Relaxed surfaces of La7SrZr6N14 (R-3)

Miller indices refer to the conventional cell with roughly a = 9.1 Å, c = 17.7 Å. A slab's termination, or an adsorbate's site, needn't be the most stable one. Unless it was free, the lattice is the bulk crystal's, which may come from another functional.

A (3-1-24) slab (35 La, 70 N, 5 Sr and 30 Zr atoms), relaxed in r2SCAN:
140
Lattice="7.8835 0 0 -2.6802 21.7109 0 0 0 25.9598" pbc="T T F"
Sr 1.275 10.218 7.76
La 5.929 8.582 7.891
La 1.157 2.44 7.958
La -0.361 5.501 7.974
N 3.659 9.038 7.97
La 4.616 11.919 7.974
La 2.981 14.959 7.955
N 3.979 17.376 8.001
La 1.471 18.042 7.999
La -0.066 21.071 8.033
N 0.032 0.038 8.124
N 6.407 3.071 8.147
N 4.957 6.119 8.078
N 1.855 12.812 8.079
N 0.347 15.633 8.133
N 3.642 1.733 8.217
N 2.152 4.809 8.189
Zr 2.793 6.995 8.245
N 0.616 7.68 8.178
N -1.086 11.24 8.189
N 5.447 14.225 8.216
N -1.111 18.689 8.186
N 2.41 20.4 8.247
Zr 5.769 0.892 8.326
Zr 4.302 3.951 8.309
Zr -0.228 13.432 8.305
Zr -1.732 16.467 8.311
Zr 4.595 19.556 8.311
N 1.375 2.588 10.326
N 2.664 7.045 10.302
N -1.713 16.297 10.348
N 5.656 0.847 10.378
N 4.167 3.923 10.366
Zr 0.488 7.951 10.417
La 3.67 9.504 10.419
N 1.08 10.101 10.399
Zr -0.979 10.971 10.435
N -0.335 13.281 10.359
N 4.487 19.654 10.35
Zr 1.963 4.803 10.511
N -0.161 5.638 10.522
N 6.222 8.791 10.463
N 4.702 11.924 10.517
La 2.169 12.534 10.527
N 3.194 14.782 10.548
N 1.495 18.214 10.506
La 0.351 0.196 10.623
Zr 3.498 1.67 10.552
La 6.73 3.274 10.61
La 5.241 6.365 10.553
Zr 5.296 14.125 10.556
La 0.726 15.707 10.627
Sr 3.818 17.222 10.595
Zr 2.274 20.29 10.579
N 0.16 21.181 10.567
La -0.862 18.81 10.657
N 3.578 1.543 12.736
N 1.899 4.982 12.701
N 0.383 7.874 12.689
N -1.115 10.974 12.72
Zr 6.137 8.766 12.818
N 5.244 14.077 12.788
N 2.233 20.222 12.819
Zr -0.24 5.674 12.915
La 2.96 7.226 12.884
N 4.07 9.66 12.863
La 1.415 10.295 12.914
Zr 4.635 11.844 12.874
La 5.97 0.952 13.007
Sr 1.262 2.532 12.98
La 4.437 4.111 12.953
La -0.079 13.387 12.98
La -1.572 16.48 13.045
Zr 0.083 21.101 13.045
N 5.493 6.552 13.141
Zr 3.092 14.93 13.086
N 3.656 17.115 13.097
Zr 1.589 18.008 13.141
La 4.766 19.549 13.076
N 6.829 3.52 13.224
N 2.482 12.698 13.172
N 0.958 15.8 13.24
N 0.624 0.081 13.259
N -0.54 18.901 13.271
La 3.677 1.79 15.35
La 2.172 4.867 15.337
La 0.705 7.965 15.303
La -0.883 11.068 15.333
Zr 0.56 0.261 15.449
Zr 6.909 3.393 15.408
N -0.317 5.593 15.393
Zr 5.452 6.485 15.381
Sr 3.909 9.553 15.365
N 4.532 11.993 15.412
Zr 2.431 12.65 15.404
La 5.557 14.24 15.433
N 3.025 14.85 15.443
La 2.485 20.409 15.407
N 0.004 21.137 15.438
N 6.231 8.56 15.454
Zr 0.822 15.804 15.525
La 4.057 17.27 15.541
N 1.505 17.983 15.497
Zr -0.645 18.824 15.543
N 6.24 1.141 15.594
N 1.148 2.475 15.634
N 4.751 4.217 15.582
N 3.24 7.121 15.609
N 1.556 10.478 15.612
N 0.178 13.493 15.601
N -1.237 16.673 15.561
N 5.062 19.729 15.658
Zr 4.638 4.171 17.634
Zr 3.131 7.218 17.649
Zr 1.575 10.307 17.648
Zr 6.105 1.113 17.651
N 6.765 3.33 17.743
N 5.316 6.374 17.712
N 2.28 12.549 17.744
Zr 0.071 13.342 17.655
Zr 4.933 19.779 17.715
N 0.371 0.254 17.771
N 4 1.993 17.813
N 2.491 5.025 17.836
N 0.954 8.085 17.774
N -0.504 11.141 17.826
N 0.929 15.535 17.771
N -0.773 19.094 17.782
La -0.091 5.703 17.927
N 5.872 13.962 17.881
N 2.77 20.656 17.882
La 1.366 2.623 18.002
La 6.255 8.732 17.961
N 3.748 9.398 17.958
La 4.746 11.816 18.005
La 3.111 14.855 17.985
N 4.067 17.736 17.99
La 0.204 21.274 17.986
La 1.798 18.192 18.069
Sr -1.432 16.557 18.2

A (10-11) slab (28 La, 56 N, 4 Sr and 24 Zr atoms), relaxed in r2SCAN:
112
Lattice="7.8835 0 0 -2.6802 14.8837 0 0 0 30.0583" pbc="T T F"
Sr 6.668 4.338 7.542
La 3.115 2.892 8.065
La 5.913 10.272 8.063
N 0.978 3.402 8.203
N 3.841 10.801 8.302
N 5.921 2.354 8.862
N 0.614 9.761 8.944
Zr 2.7 9.24 9.112
N 2.387 0.86 9.22
Zr 0.13 1.701 9.201
La 4.909 0.231 9.335
N 5.09 8.265 9.257
La -0.307 7.646 9.36
N 2.212 7.158 9.806
N 4.761 14.567 9.82
Zr 4.303 6.401 10.046
N 6.381 5.377 10.084
La 3.761 12.283 10.136
La 1.212 4.844 10.244
Zr -0.982 13.789 10.152
N 1.072 12.954 10.287
N -1.629 11.604 10.431
N 3.616 4.122 10.527
Zr 5.718 3.397 10.81
Zr 0.455 10.862 10.766
N 2.677 9.984 11.042
N 0.076 2.491 11.088
La 2.662 1.909 11.515
La 5.267 9.372 11.46
N 5.095 1.146 11.691
N -0.177 8.635 11.731
Zr 7.225 0.353 12.019
Zr 1.981 7.821 11.985
N 4.205 6.97 12.079
N -1.101 14.395 12.134
La 6.721 6.362 12.478
N 1.425 5.743 12.56
N 4.008 13.158 12.573
La 1.442 13.801 12.551
Zr 3.542 4.899 13.021
N 5.643 4.014 13.055
N 0.351 11.47 13.11
Zr -1.752 12.334 13.118
La 0.32 3.468 13.439
La 2.926 10.915 13.439
N 2.853 2.873 13.886
N 5.449 10.331 13.868
N 7.168 1.295 14.015
Zr 5.034 2.004 14.036
N 1.897 8.754 14.014
Zr -0.227 9.457 13.976
La 1.815 0.554 14.537
La 4.424 7.993 14.456
N 4.193 0.031 14.943
N -1.076 7.47 14.912
Sr 1.267 6.488 15.001
N 3.612 5.509 15.115
N -1.683 12.953 15.147
Sr 3.858 13.935 15.057
La 5.99 4.986 15.521
La 0.701 12.431 15.602
Zr 2.771 3.536 16.022
N 0.637 4.245 16.043
N 3.228 11.669 16.045
Zr 5.352 10.966 16.082
N 4.952 2.667 16.172
N -0.325 10.092 16.19
La 7.485 2.072 16.62
La 2.199 9.509 16.619
Zr -1.007 8.089 16.94
N 4.774 8.953 16.948
Zr 4.263 0.641 17.038
N 2.162 1.525 17.003
La 3.683 6.623 17.507
N 1.117 7.265 17.485
N 3.7 14.68 17.498
La -1.597 14.061 17.58
N 6.226 6.029 17.924
Zr 0.58 5.186 18.039
N 0.92 13.453 17.979
Zr 3.144 12.603 18.074
N 5.302 11.788 18.327
N 2.71 4.393 18.367
La 5.143 3.63 18.543
La -0.142 11.051 18.599
N -0.155 3.049 18.97
N 2.448 10.44 19.016
Zr 2.087 2.143 19.249
Zr 4.67 9.562 19.292
N 4.189 1.417 19.531
N -1.13 8.82 19.627
La 6.593 0.695 19.814
N 4.053 7.47 19.771
Zr 6.107 6.634 19.906
La 1.364 8.14 19.923
N 1.424 0.162 19.975
Zr 0.822 14.023 20.012
N 0.363 5.856 20.238
N 2.913 13.265 20.252
La 2.896 5.309 20.724
La 5.432 12.778 20.698
N 5.418 4.68 20.838
N 0.035 12.158 20.801
Zr -0.209 3.839 20.857
Zr 2.424 11.183 20.947
N 4.511 10.662 21.114
N 1.884 3.185 21.196
N 1.284 9.622 21.757
N 6.827 2.138 21.855
La 4.69 2.647 21.994
La -0.788 10.152 21.995
Sr 1.137 1.202 22.517

A (2-1-13) slab (21 La, 42 N, 3 Sr and 18 Zr atoms), relaxed in r2SCAN with the first 31 atoms held:
84
Lattice="7.8835 0 0 2.6017 14.8976 0 0 0 26.2284" pbc="T T F"
Zr 5.79 8.033 11.206
La 8.999 9.57 11.421
N 3.635 8.871 11.454
N 6.388 10.176 11.638
Zr 4.266 11.1 11.715
N 4.951 13.312 11.941
N 2.13 11.935 12.001
La 7.459 12.598 11.985
Zr 2.772 14.145 12.218
N 1.019 1.397 12.362
La 3.376 0.759 12.473
N 8.491 14.752 12.504
Sr 6.543 2.32 12.738
La 1.827 3.881 13.002
N 7.198 4.785 12.972
N 4.184 3.243 13.114
Zr 5.033 5.392 13.258
N 2.854 6.226 13.535
La 8.229 6.94 13.49
N 5.675 7.602 13.474
Zr 3.539 8.437 13.76
N 9.301 9.361 13.838
N 4.17 10.667 14.022
La 6.69 9.968 14.054
Zr 2.015 11.505 14.269
La 5.203 13.025 14.538
N 2.678 13.745 14.507
N 7.728 12.305 14.57
Zr 8.392 14.545 14.807
La 1.115 1.184 15.022
N 3.635 0.485 15.055
La 6.698 3.247 7.764
N 0.901 2.684 8.081
N 3.876 4.185 8.245
La 4.943 6.208 8.2
Zr 1.789 4.553 8.42
N 7.422 5.433 8.429
N 2.32 6.864 8.585
La 3.325 9.163 8.758
Zr 8.116 7.533 8.886
Sr 6.551 10.705 8.923
N 5.932 8.24 9.022
N 8.951 9.644 8.957
La 9.858 12.337 9.355
N 4.163 11.597 9.532
N 7.154 13.148 9.584
La 5.584 0.348 9.869
Zr 5.049 13.729 9.895
N 2.875 14.542 9.947
N 3.047 0.929 10.037
Zr 1.013 1.792 10.043
N 6.626 2.843 10.11
La 4.161 3.394 10.408
N 1.642 4.159 10.458
Zr 7.234 4.984 10.751
N 5.154 5.778 10.92
N 7.973 7.183 10.93
La 2.698 6.5 11.026
N 6.41 1.82 15.33
Zr 4.315 2.745 15.265
La 7.4 4.236 15.504
N 2.149 3.464 15.555
N 4.931 4.963 15.665
Zr 2.843 5.853 15.76
N 3.608 7.917 15.94
La 5.899 7.347 16.123
N 8.554 6.393 16.263
N 6.739 10.002 16.514
N 9.783 11.371 16.517
Sr 9.156 8.918 16.598
Zr 7.626 12.01 16.631
La 4.472 10.429 16.735
N 5.482 12.845 17
N 8.263 14.157 17.038
Zr 3.531 0.055 17.11
La 2.895 13.449 17.134
N 1.444 0.885 17.452
N 4.198 2.304 17.596
Zr 2.079 2.963 17.567
La 6.634 1.551 17.699
N 7.877 3.831 17.981
N 2.693 5.102 18.019
La 4.938 4.583 18.193
Zr 8.628 5.698 18.187
